Relaxed structures from a DFT study of these cases:
- an O vacancy with added H near the interface of amorphous Al2O3 on amorphous InGaZn4O7
- an O vacancy near the interface of amorphous Al2O3 on amorphous InGaZn4O7

They can include metastable forms and reference structures, such as a clean host or a free molecule. Learned potentials proposed many of the starting structures, and made any amorphous part.

A periodic cell (Al52Ga11HIn11O154Zn44, charge +3), relaxed in r2SCAN:
273
Lattice="11 0 0 0 11 0 0 0 25.5228" pbc="T T T"
O 2.19 0.303 -0.002
Al 3.633 1.334 0.005
Zn 3.585 4.391 0.029
Zn 0.564 1.316 0.169
O 5.593 3.975 0.151
Al 10.649 4.576 0.332
Zn 2.275 6.909 0.331
O 8.53 7.621 0.279
Zn 5.064 8.596 0.34
Zn 10.522 7.878 0.374
Ga 6.672 0.47 0.478
In 7.339 5.682 0.497
O 7.018 9.693 0.586
O 3.201 8.802 0.775
Zn 8.624 2.318 1.364
O 5.987 7.137 1.397
O 2.985 5.563 1.455
O 3.985 1.89 1.663
O 10.427 1.571 1.827
O 7.752 4.036 2.022
O 6.904 1.369 2.083
O 0.869 7.575 2.085
In 7.708 8.425 2.126
O 10.768 4.515 2.155
In 5.695 3.163 2.279
Zn 4.459 6.471 2.397
Zn 1.356 5.686 2.599
Zn 2.378 8.88 2.592
Zn 10.689 10.886 2.736
Ga 3.083 0.958 2.986
O 9.549 9.337 2.974
O 1.683 10.697 2.976
Zn 0.35 2.757 3.166
O 8.38 6.777 3.265
O 4.849 4.818 3.368
In 9.002 4.728 3.576
Zn 10.61 7.746 3.55
O 3.805 7.888 3.599
O 6.981 9.565 3.706
Zn 6.382 0.558 3.784
O 2.183 2.415 3.796
O 4.422 10.956 3.754
O 5.548 2.403 4.39
Zn 5.212 8.995 4.413
O 1.909 5.465 4.491
Ga 8.706 9.998 4.636
O 10.217 3.324 4.711
In 3.353 3.878 4.709
O 10.342 0.117 4.788
O 1.064 8.491 4.804
Zn 5.756 5.682 4.856
Zn 1.201 10.457 5.006
O 10.101 6.384 5.06
Zn 2.656 7.271 5.075
Ga 8.157 6.975 5.156
O 7.634 4.945 5.251
O 7.738 0.437 5.357
O 6.351 7.358 5.506
Zn 4.4 0.665 5.598
Zn 9.481 1.564 5.875
In 0.283 4.835 5.883
O 8.922 8.585 5.908
O 2.541 0.31 6.124
In 6.528 3.192 6.117
O 4.726 4.531 6.129
O 5.065 9.832 6.187
In 10.905 8.089 6.509
O 1.847 3.629 6.675
O 3.414 7.728 6.79
Zn 6.668 10.843 6.884
Zn 1.585 1.688 6.959
O 5.443 1.527 7.086
H 8.781 4.724 7.076
O 8.188 2.376 7.186
Zn 5.484 8.166 7.178
Zn 3.022 9.654 7.272
O 0.752 6.365 7.417
O 10.779 1.449 7.515
O 9.635 4.705 7.541
O 0.997 9.414 7.613
Zn 4.728 5.111 7.946
Zn 2.457 6.918 8.221
O 6.447 4.174 8.31
Zn 9.83 2.869 8.422
O 6.675 9.626 8.393
Ga 2.01 3.868 8.533
Zn 4.231 1.243 8.556
O 5.509 6.82 8.594
Zn 0.188 10.842 8.569
Zn 6.982 2.346 8.748
O 2.569 2.151 8.902
Zn 10.545 5.803 8.906
O 3.857 10.368 8.927
O 3.167 5.142 9.119
Zn 6.986 5.653 9.296
O 0.391 4.02 9.425
In 8.109 8.876 9.622
O 9.581 10.319 9.613
O 5.743 1.436 9.952
O 8.658 2.298 10.045
O 2.696 7.685 9.97
Zn 5.623 10.354 10.061
O 7.896 6.964 10.224
Zn 4.774 7.398 10.235
O 1.168 0.04 10.27
O 10.67 7.039 10.305
Ga 8.686 0.559 10.748
In 2.835 9.737 10.692
In 2.134 1.764 10.992
Ga 1.291 7.262 11.101
O 7.361 10.316 11.148
O 6.582 3.97 11.316
Zn 3.501 5.082 11.277
O 4.798 8.997 11.287
Ga 5.391 2.486 11.415
Ga 8.347 3.537 11.429
Zn 0.424 4.416 11.392
Zn 10.812 10.042 11.398
O 3.711 3.199 11.503
O 9.549 4.871 11.685
Zn 9.156 6.917 11.72
O 3.511 0.407 11.811
O 4.95 6.224 11.867
O 1.251 8.861 11.987
O 1.758 5.732 12.06
O 9.8 0.507 12.169
O 0.733 2.702 12.198
O 9.45 8.71 12.496
Zn 6.425 5.394 12.79
O 8.404 2.534 12.978
Zn 4.787 7.914 12.985
Zn 7.813 9.658 13.005
O 5.658 1.609 13.107
Ga 10.219 2.014 13.215
Al 4.139 0.525 13.428
O 8.047 6.271 13.523
Zn 0.043 8.597 13.637
Zn 9.669 5.288 13.784
O 3.027 7.524 13.826
Al 2.015 6.061 14.021
O 6.431 8.373 14.039
Zn 4.322 3.272 14.12
O 0.19 6.671 14.115
Ga 7.04 2.392 14.211
Zn 1.633 2.643 14.174
O 2.728 4.407 14.204
O 3.253 1.644 14.346
O 6.188 4.099 14.299
O 4.261 9.954 14.305
O 0.272 1.206 14.41
O 10.443 3.689 14.363
O 7.238 10.704 14.555
O 1.256 9.597 14.803
Al 7.615 7.326 14.939
Al 2.879 8.89 14.931
Al 5.833 9.785 15.235
Al 0.383 10.958 15.562
O 7.793 1.892 15.802
O 9.145 7.788 15.766
O 1.737 5.994 15.893
O 9.711 10.396 15.922
Al 8.139 0.183 15.99
O 4.309 5.702 15.972
Al 0.106 6.747 15.978
Al 10.742 3.758 16.095
Al 2.912 4.469 16.127
Al 5.881 4.798 16.061
O 1.477 3.239 16.222
O 4.635 3.257 16.155
O 6.791 6.399 16.151
O 5.358 0.158 16.523
O 10.082 5.401 16.517
O 3.201 8.387 16.574
O 6.478 8.918 16.652
O 7.387 4.168 16.971
O 0.344 8.191 17.041
Al 9.739 8.953 16.966
O 0.896 0.511 17.064
Al 4.849 1.781 17.104
O 9.838 2.861 17.239
Al 3.549 6.499 17.415
Al 1.615 1.979 17.513
Al 8.581 5.332 17.54
Al 7.948 2.539 17.557
O 7.751 0.027 17.73
Al 6.445 7.455 17.757
Al 1.929 8.639 17.822
O 3.288 1.52 17.907
O 3.034 4.743 17.893
Al 6.101 10.249 17.965
O 6.168 2.331 18.211
O 5.07 6.505 18.393
O 7.815 6.599 18.509
O 2.444 7.19 18.618
O 9.473 9.42 18.655
O 2.232 10.026 18.827
O 1.094 2.93 18.9
O 5.939 8.8 19.016
O 8.785 1.901 19.113
Al 10.207 3.055 19.106
O 9.191 4.567 19.087
Al 8.949 0.136 19.25
Al 3.333 0.341 19.238
O 5.096 0.124 19.304
Al 2.499 4.179 19.451
Al 5.736 3.092 19.727
O 3.926 3.099 20.064
O 6.468 4.686 20.051
O 1.134 5.274 20.064
Al 8.192 5.614 20.137
Al 5.201 5.923 20.062
O 0.726 8.395 20.124
Al 9.999 8.503 20.059
O 10.68 0.228 20.255
Al 2.018 6.948 20.322
Al 1.196 10.125 20.408
O 9.312 7.001 20.453
Al 5.015 8.65 20.533
O 3.574 5.577 20.613
O 7.755 10.776 20.556
Al 6.106 0.335 20.849
O 2.451 0.422 20.785
O 10.542 3 20.945
O 3.291 8.339 20.964
O 5.87 2.051 21.146
O 5.856 7.172 21.15
Al 0.583 4.331 21.418
O 5.292 9.973 21.645
Al 10.749 1.397 21.672
O 9.532 9.168 21.661
Al 4.189 2.609 21.816
O 2.202 3.729 22.044
O 8.406 5.514 22.004
O 1.823 6.624 22.129
Al 9.035 7.266 22.187
Al 8.391 10.442 22.239
O 0.961 10.045 22.356
O 9.245 1.075 22.528
Al 3.285 5.332 22.485
Al 2.347 0.299 22.581
Al 2.957 8.066 22.734
O 3.948 1.135 22.789
O 4.687 4.058 22.769
O 6.836 0.296 22.994
O 1.062 1.596 22.961
O 10.813 4.768 22.976
Al 5.958 7.227 23.025
O 7.644 7.891 23.023
O 4.201 6.831 23.132
Al 8.975 4.536 23.31
O 10.429 7.466 23.297
O 7.556 3.345 23.356
Al 10.613 9.292 23.361
Al 5.071 10.551 23.374
Al 7.905 1.63 23.526
O 3.261 9.827 23.494
Al 0.823 6.335 23.65
Al 1.645 3.26 23.78
Al 6.028 4.171 23.894
O 8.954 9.892 23.924
O 2.292 5.089 24.087
O 6.496 5.841 24.078
O 5.767 8.845 24.089
O 1.929 7.848 24.224
Al 7.705 8.819 24.578
O 3.044 2.743 24.755
Al 2.12 9.55 25.007
O 5.065 0.39 25.083
O 0.412 3.161 25.142
O 9.041 4.711 25.103
O 0.293 9.528 25.091
O 8.035 1.46 25.254
O 0.345 6.124 25.43

A periodic cell (Al52Ga11HIn11O154Zn44, charge +2, net moment 1 μB), relaxed in r2SCAN:
273
Lattice="11 0 0 0 11 0 0 0 25.5228" pbc="T T T"
O 2.176 0.303 0.018
Al 3.619 1.332 0.043
Zn 3.585 4.383 0.035
Zn 0.551 1.316 0.189
O 5.58 3.957 0.153
Al 10.644 4.583 0.326
Zn 2.298 6.903 0.286
O 8.53 7.643 0.291
Zn 10.529 7.891 0.42
Zn 5.063 8.613 0.364
Ga 6.66 0.486 0.501
In 7.353 5.709 0.513
O 7.006 9.709 0.597
O 3.188 8.798 0.771
Zn 8.632 2.324 1.381
O 2.989 5.582 1.434
O 5.995 7.157 1.42
O 3.982 1.87 1.697
O 10.43 1.573 1.84
O 7.762 4.054 2.011
O 6.907 1.393 2.104
O 10.775 4.517 2.143
O 0.826 7.588 2.095
In 7.718 8.463 2.151
In 5.695 3.172 2.28
Zn 4.447 6.494 2.399
Zn 1.351 5.712 2.564
Zn 2.343 8.874 2.593
Zn 10.745 10.906 2.807
Ga 3.082 0.927 3.041
O 9.546 9.392 2.964
O 1.698 10.666 3.044
Zn 0.368 2.761 3.154
O 4.84 4.82 3.326
O 8.453 6.822 3.259
In 9.016 4.74 3.577
Zn 10.54 7.75 3.571
O 3.789 7.91 3.593
O 6.988 9.632 3.714
Zn 6.401 0.604 3.825
O 2.186 2.417 3.785
O 4.466 10.965 3.772
O 5.507 2.441 4.441
O 1.978 5.456 4.426
Zn 5.21 9.024 4.403
Ga 8.71 10.04 4.643
O 10.252 3.338 4.709
In 3.412 3.831 4.689
O 10.345 0.142 4.818
Zn 5.698 5.71 4.831
O 0.963 8.398 4.851
O 7.557 4.944 5.142
O 10.065 6.281 5.08
Zn 2.622 7.296 5.064
Ga 8.136 6.925 5.177
Zn 1.128 10.352 5.225
O 7.765 0.497 5.416
O 6.33 7.377 5.448
Zn 4.463 0.695 5.625
In 0.418 4.845 5.761
O 8.896 8.57 5.83
Zn 9.512 1.627 5.896
O 2.61 0.334 6.097
O 4.686 4.593 6.131
In 6.529 3.274 6.177
O 5.092 9.827 6.202
O 1.859 3.596 6.649
In 10.811 8.01 6.615
O 3.382 7.742 6.772
Zn 6.694 10.809 6.915
Zn 1.621 1.651 6.974
O 5.55 1.526 7.115
Zn 5.455 8.141 7.149
O 8.381 2.681 7.212
Zn 3.072 9.671 7.277
H 8.734 4.693 7.377
O 0.745 6.249 7.406
O 0.974 9.556 7.362
O 10.814 1.409 7.521
O 8.874 5.538 7.849
Zn 4.686 5.091 8.004
Zn 2.496 6.892 8.219
O 6.339 4.111 8.286
O 6.823 9.622 8.414
Ga 1.962 3.856 8.507
O 5.537 6.794 8.514
Zn 4.269 1.237 8.578
Zn 9.899 2.716 8.572
Zn 0.212 10.797 8.598
Zn 7.006 2.369 8.766
O 2.572 2.156 8.89
Zn 7.218 5.739 8.878
Zn 10.481 5.821 8.898
O 3.945 10.348 8.906
In 8.545 8.622 8.981
O 3.097 5.128 9.134
O 0.273 4.002 9.317
O 9.604 10.297 9.661
O 5.734 1.434 9.931
O 2.464 7.742 9.889
O 8.637 2.238 10.059
Zn 5.785 10.273 10.051
O 7.629 7.14 10.237
O 1.253 10.984 10.238
O 10.524 7.064 10.329
Zn 5.558 7.37 10.355
In 2.929 9.649 10.658
Ga 8.645 0.471 10.787
In 2.171 1.718 10.996
Ga 1.178 7.289 11.092
Zn 3.504 5.126 11.221
O 4.857 8.91 11.253
O 7.234 10.522 11.342
Ga 5.374 2.439 11.415
Ga 8.326 3.495 11.431
O 6.565 3.893 11.371
Zn 0.383 4.418 11.358
Zn 10.851 10.045 11.394
O 3.704 3.204 11.503
O 9.504 4.862 11.633
Zn 8.961 7.035 11.678
O 3.536 0.351 11.809
O 4.982 6.193 11.883
O 1.715 5.739 12.02
O 1.237 8.857 12.033
O 9.884 0.539 12.113
O 0.748 2.71 12.152
O 9.41 8.734 12.575
Zn 6.426 5.325 12.799
O 8.417 2.516 13.003
Zn 4.754 7.879 12.972
Zn 7.746 9.658 12.996
O 5.617 1.62 13.152
Ga 10.234 2.014 13.185
Al 4.121 0.51 13.436
O 8.031 6.268 13.504
Zn 9.69 5.317 13.689
Zn 0.009 8.614 13.651
O 3.013 7.516 13.831
Al 1.993 6.06 13.998
Zn 1.617 2.678 14.149
Zn 4.311 3.251 14.092
O 0.184 6.675 14.122
O 6.393 8.354 14.06
Ga 7.037 2.367 14.212
O 2.732 4.418 14.195
O 3.205 1.634 14.324
O 10.471 3.73 14.328
O 6.194 4.079 14.33
O 4.237 9.949 14.321
O 0.249 1.244 14.435
O 7.209 10.69 14.593
O 1.239 9.604 14.827
Al 7.607 7.318 14.923
Al 2.858 8.885 14.928
Al 5.806 9.767 15.242
Al 0.373 10.976 15.565
O 7.779 1.884 15.82
O 9.117 7.799 15.776
O 1.74 5.995 15.892
O 9.705 10.408 15.943
Al 8.123 0.175 16.004
O 4.318 5.705 15.979
Al 0.106 6.738 15.975
O 4.601 3.252 16.148
Al 10.729 3.77 16.068
Al 2.917 4.47 16.115
Al 5.879 4.792 16.056
O 1.467 3.254 16.218
O 6.815 6.386 16.163
O 5.324 0.155 16.54
O 10.071 5.407 16.521
O 3.185 8.379 16.575
O 6.417 8.905 16.672
O 7.367 4.165 16.988
O 0.33 8.179 17.048
Al 9.732 8.952 16.965
O 0.888 0.521 17.073
Al 4.831 1.782 17.102
O 9.834 2.874 17.225
Al 3.535 6.504 17.408
Al 1.603 1.994 17.502
Al 8.558 5.348 17.525
Al 7.94 2.545 17.552
O 7.726 0.002 17.742
Al 6.432 7.452 17.764
Al 1.915 8.635 17.818
O 3.271 1.529 17.916
O 3.029 4.747 17.89
Al 6.071 10.24 17.969
O 6.152 2.326 18.214
O 5.052 6.516 18.403
O 7.798 6.6 18.526
O 2.431 7.191 18.623
O 9.468 9.417 18.66
O 2.211 10.021 18.828
O 1.085 2.937 18.897
O 5.944 8.802 19.043
O 8.784 1.896 19.095
Al 10.199 3.062 19.09
O 9.176 4.569 19.08
Al 8.93 0.13 19.245
Al 3.309 0.339 19.234
O 5.069 0.116 19.316
Al 2.486 4.179 19.44
Al 5.72 3.097 19.723
O 3.913 3.109 20.069
O 6.452 4.688 20.054
O 1.129 5.273 20.067
Al 8.182 5.613 20.133
Al 5.191 5.93 20.068
O 0.714 8.391 20.14
Al 9.988 8.5 20.064
O 10.665 0.226 20.262
Al 2.011 6.948 20.325
Al 1.179 10.124 20.411
O 9.308 6.995 20.459
Al 5.011 8.654 20.548
O 3.566 5.586 20.624
O 7.741 10.792 20.564
Al 6.086 0.339 20.847
O 2.434 0.42 20.784
O 10.532 3.002 20.938
O 3.284 8.346 20.969
O 5.857 2.056 21.144
O 5.844 7.173 21.169
Al 0.576 4.328 21.418
Al 10.737 1.401 21.671
O 9.508 9.169 21.661
O 5.29 9.977 21.661
Al 4.181 2.618 21.818
O 8.382 5.518 22.006
O 2.194 3.729 22.053
O 1.815 6.624 22.132
Al 9.016 7.271 22.189
Al 8.38 10.454 22.243
O 0.948 10.044 22.36
O 9.236 1.086 22.536
Al 3.275 5.337 22.491
Al 2.338 0.301 22.58
Al 2.946 8.075 22.735
O 3.938 1.141 22.784
O 4.679 4.062 22.779
O 6.828 0.306 23.011
O 1.054 1.597 22.959
O 10.798 4.776 22.968
Al 5.945 7.232 23.044
O 7.632 7.888 23.043
O 4.186 6.839 23.147
Al 8.964 4.543 23.308
O 10.414 7.469 23.29
O 7.548 3.349 23.365
Al 10.601 9.292 23.369
Al 5.064 10.562 23.386
Al 7.899 1.636 23.542
O 3.251 9.838 23.5
Al 0.803 6.34 23.646
Al 1.64 3.254 23.786
Al 6.021 4.174 23.91
O 8.943 9.9 23.925
O 2.284 5.089 24.092
O 6.477 5.846 24.103
O 5.756 8.853 24.103
O 1.909 7.862 24.212
Al 7.699 8.829 24.591
O 3.028 2.734 24.774
Al 2.107 9.557 25.012
O 5.054 0.401 25.096
O 0.394 3.16 25.134
O 9.038 4.73 25.096
O 0.282 9.534 25.092
O 8.027 1.468 25.271
O 0.341 6.133 25.427

A periodic cell (Al52Ga11HIn11O154Zn44, charge +2, net moment 1 μB), relaxed in r2SCAN:
273
Lattice="11 0 0 0 11 0 0 0 25.5228" pbc="T T T"
O 2.171 0.304 0.002
Al 3.616 1.331 0.031
Zn 3.566 4.395 0.038
Zn 0.551 1.321 0.2
O 5.576 3.972 0.159
Al 10.64 4.576 0.338
O 8.519 7.621 0.276
Zn 2.244 6.93 0.367
Zn 10.51 7.881 0.401
Zn 5.05 8.59 0.351
Ga 6.662 0.473 0.479
In 7.33 5.677 0.515
O 7.008 9.696 0.582
O 3.186 8.81 0.789
Zn 8.616 2.312 1.384
O 5.974 7.133 1.407
O 2.971 5.568 1.46
O 3.966 1.875 1.686
O 10.421 1.569 1.845
O 7.742 4.035 2.031
O 6.89 1.376 2.079
O 0.853 7.572 2.093
In 7.707 8.428 2.124
O 10.765 4.512 2.156
In 5.671 3.159 2.294
Zn 4.443 6.47 2.418
Zn 1.348 5.683 2.62
Zn 2.36 8.886 2.622
Zn 10.727 10.891 2.788
Ga 3.069 0.942 3.031
O 9.544 9.354 2.955
O 1.683 10.681 3.031
Zn 0.354 2.755 3.18
O 8.405 6.779 3.246
O 4.824 4.811 3.378
In 9.01 4.724 3.585
Zn 10.584 7.75 3.573
O 3.78 7.883 3.611
O 6.967 9.565 3.686
O 4.433 10.94 3.749
Zn 6.375 0.551 3.774
O 2.182 2.425 3.8
O 5.526 2.398 4.395
Zn 5.199 8.993 4.409
O 1.904 5.455 4.5
Ga 8.693 10.016 4.611
O 10.225 3.322 4.717
O 10.335 0.119 4.803
In 3.344 3.868 4.754
O 1 8.438 4.838
Zn 5.74 5.662 4.866
O 10.068 6.351 5.085
Ga 8.142 6.968 5.139
Zn 2.615 7.274 5.094
O 7.619 4.931 5.231
Zn 1.142 10.392 5.196
O 7.726 0.456 5.326
O 6.336 7.351 5.467
Zn 4.442 0.683 5.593
Zn 9.502 1.57 5.882
In 0.292 4.829 5.903
O 8.889 8.595 5.853
O 2.596 0.35 6.107
In 6.551 3.172 6.112
O 4.745 4.511 6.155
O 5.099 9.835 6.186
In 10.845 8.05 6.588
O 1.878 3.633 6.677
O 3.42 7.755 6.778
Zn 6.696 10.853 6.891
Zn 1.623 1.686 6.984
O 5.47 1.527 7.09
H 8.807 4.709 7.079
O 8.211 2.361 7.176
Zn 5.483 8.167 7.157
Zn 3.064 9.68 7.271
O 0.818 6.353 7.426
O 0.969 9.588 7.382
O 10.808 1.478 7.519
O 9.658 4.693 7.551
Zn 4.798 5.087 7.981
Zn 2.565 6.901 8.243
O 6.541 4.185 8.294
Zn 9.85 2.868 8.447
O 6.822 9.638 8.392
Ga 2.045 3.871 8.541
O 5.566 6.814 8.539
Zn 4.259 1.209 8.575
Zn 0.2 10.864 8.586
Zn 7.017 2.338 8.757
O 2.595 2.147 8.9
Zn 10.582 5.829 8.898
In 8.53 8.611 8.941
O 3.96 10.321 8.914
O 3.223 5.128 9.122
Zn 7.134 5.669 9.212
O 0.428 4.052 9.426
O 9.606 10.276 9.63
O 5.734 1.465 9.922
O 2.574 7.708 9.947
O 8.684 2.277 10.03
Zn 5.804 10.293 10.049
O 1.251 10.994 10.231
O 7.68 7.122 10.253
O 10.568 7.073 10.316
Zn 5.39 7.423 10.325
Ga 8.679 0.5 10.738
In 2.926 9.674 10.671
In 2.159 1.737 10.994
Ga 1.222 7.286 11.098
Zn 3.521 5.14 11.228
O 6.599 3.935 11.335
O 4.87 8.963 11.29
O 7.266 10.556 11.316
Ga 5.39 2.473 11.408
Ga 8.363 3.5 11.419
Zn 0.423 4.422 11.395
Zn 10.844 10.034 11.372
O 3.719 3.223 11.511
O 9.529 4.879 11.642
Zn 9.021 7.039 11.693
O 3.529 0.377 11.81
O 5.003 6.217 11.878
O 1.248 8.865 12.02
O 9.904 0.555 12.081
O 1.748 5.754 12.05
O 0.773 2.712 12.198
O 9.433 8.751 12.566
Zn 6.45 5.349 12.798
O 8.424 2.519 12.99
Zn 4.777 7.895 12.995
Zn 7.765 9.69 12.976
O 5.629 1.64 13.137
Ga 10.241 2.011 13.187
Al 4.133 0.524 13.431
O 8.051 6.285 13.507
Zn 0.032 8.623 13.65
Zn 9.7 5.321 13.705
O 3.031 7.529 13.84
Al 2.013 6.07 14.01
Zn 4.319 3.263 14.089
O 0.199 6.685 14.128
O 6.418 8.374 14.056
Ga 7.049 2.378 14.209
Zn 1.628 2.667 14.163
O 2.739 4.422 14.207
O 3.226 1.638 14.341
O 10.462 3.728 14.338
O 6.205 4.092 14.319
O 4.254 9.96 14.318
O 0.243 1.241 14.445
O 7.225 10.709 14.584
O 1.254 9.614 14.827
Al 7.62 7.332 14.927
Al 2.875 8.899 14.936
Al 5.825 9.782 15.239
Al 0.379 10.976 15.574
O 7.788 1.895 15.817
O 9.131 7.799 15.781
O 1.754 6.006 15.903
O 9.71 10.408 15.946
Al 8.134 0.186 16.004
O 4.323 5.709 15.98
Al 0.116 6.745 15.981
O 4.617 3.259 16.146
Al 10.734 3.771 16.074
Al 2.926 4.47 16.12
Al 5.887 4.8 16.054
O 1.473 3.255 16.221
O 6.814 6.397 16.155
O 5.338 0.162 16.537
O 10.085 5.411 16.528
O 3.197 8.39 16.582
O 6.437 8.915 16.668
O 7.378 4.174 16.984
Al 9.738 8.955 16.97
O 0.893 0.523 17.08
Al 4.839 1.788 17.1
O 0.34 8.19 17.051
O 9.838 2.876 17.232
Al 3.537 6.505 17.409
Al 1.61 1.997 17.508
Al 8.57 5.35 17.531
Al 7.945 2.552 17.555
O 7.735 0.013 17.741
Al 6.436 7.457 17.761
Al 1.925 8.64 17.824
O 3.279 1.532 17.913
O 3.035 4.746 17.894
Al 6.08 10.247 17.969
O 6.159 2.334 18.213
O 5.057 6.517 18.4
O 7.802 6.603 18.523
O 2.436 7.193 18.625
O 9.47 9.419 18.663
O 2.221 10.025 18.833
O 1.09 2.94 18.902
O 5.94 8.805 19.036
O 8.786 1.9 19.101
Al 10.203 3.064 19.096
O 9.18 4.571 19.084
Al 8.935 0.135 19.248
Al 3.317 0.347 19.238
O 5.078 0.124 19.314
Al 2.492 4.184 19.449
Al 5.724 3.094 19.727
O 3.917 3.103 20.07
O 6.456 4.688 20.054
O 1.128 5.278 20.07
Al 8.183 5.614 20.136
Al 5.191 5.927 20.063
O 0.719 8.395 20.138
Al 9.992 8.502 20.065
O 10.669 0.228 20.262
Al 2.012 6.951 20.328
Al 1.185 10.126 20.413
O 9.31 6.997 20.459
Al 5.009 8.651 20.544
O 3.566 5.58 20.62
O 7.746 10.787 20.564
Al 6.092 0.337 20.849
O 2.438 0.423 20.788
O 10.533 3.003 20.94
O 3.285 8.34 20.975
O 5.861 2.053 21.148
O 5.846 7.171 21.161
Al 0.574 4.331 21.422
Al 10.739 1.402 21.672
O 9.517 9.168 21.664
O 5.288 9.975 21.656
Al 4.181 2.611 21.818
O 2.193 3.728 22.048
O 8.392 5.514 22.007
O 1.817 6.624 22.137
Al 9.025 7.266 22.19
Al 8.383 10.447 22.243
O 0.95 10.045 22.363
O 9.236 1.081 22.533
Al 3.274 5.329 22.491
Al 2.336 0.3 22.585
Al 2.95 8.064 22.745
O 3.938 1.135 22.787
O 4.678 4.056 22.776
O 6.829 0.298 23.008
O 1.053 1.598 22.959
O 10.799 4.769 22.977
Al 5.949 7.223 23.034
O 7.633 7.889 23.029
O 4.192 6.826 23.141
Al 8.962 4.54 23.316
O 10.422 7.465 23.295
O 7.544 3.346 23.364
Al 10.604 9.289 23.369
Al 5.06 10.554 23.382
Al 7.898 1.633 23.536
O 3.25 9.829 23.501
Al 0.816 6.335 23.659
Al 1.637 3.256 23.786
Al 6.015 4.17 23.907
O 8.945 9.892 23.926
O 2.278 5.082 24.09
O 6.488 5.839 24.089
O 5.753 8.841 24.096
O 1.925 7.845 24.234
Al 7.694 8.819 24.581
O 3.034 2.738 24.767
Al 2.109 9.55 25.016
O 5.05 0.394 25.088
O 0.4 3.159 25.144
O 9.032 4.713 25.108
O 0.282 9.52 25.095
O 8.032 1.461 25.262
O 0.331 6.126 25.433
